Relaxed structures: Fm-3m ZrN(100) on Pmc21 AlGaN2(010) [wurtzite (10-10)]

3 cells of ZrN(100) on 2 of AlGaN2(010), with [011] along [100]; the film is strained by +4.7% and −3.0% in the plane and −0.1% along its normal. The learned potential PET-MAD placed the film on the substrate, for up to three pairs of terminations. DFT then relaxed up to 6 Å on each side of the interface, with the rest of the substrate held and the rest of the film rigid, and the same atoms of each slab alone.

The strained slab of Fm-3m ZrN(100) alone (18 N and 18 Zr atoms), relaxed in r2SCAN+rVV10:
36
Lattice="3.1415 0 0 0 10.1755 0 0 0 25.6" pbc="T T F"
N 1.568 0.407 7.081
N 1.568 3.799 7.081
N 1.568 7.191 7.081
Zr 3.139 2.103 7.225
Zr 3.139 5.495 7.225
Zr 3.139 8.887 7.225
Zr 1.568 0.407 9.419
N 3.139 2.103 9.351
Zr 1.568 3.799 9.419
N 3.139 5.495 9.351
Zr 1.568 7.191 9.419
N 3.139 8.887 9.351
N 1.568 0.407 11.657
Zr 3.139 2.103 11.657
N 1.568 3.799 11.657
Zr 3.139 5.495 11.657
N 1.568 7.191 11.657
Zr 3.139 8.887 11.657
Zr 1.568 0.407 13.944
N 3.139 2.103 13.944
Zr 1.568 3.799 13.944
N 3.139 5.495 13.944
Zr 1.568 7.191 13.944
N 3.139 8.887 13.944
N 1.57 0.406 16.246
Zr 3.139 2.102 16.212
N 1.57 3.798 16.246
Zr 3.139 5.494 16.212
N 1.57 7.19 16.246
Zr 3.139 8.886 16.212
Zr 1.57 0.408 18.391
Zr 1.57 3.799 18.391
Zr 1.57 7.191 18.391
N 0.002 2.103 18.571
N 0.002 5.495 18.571
N 0.002 8.887 18.571
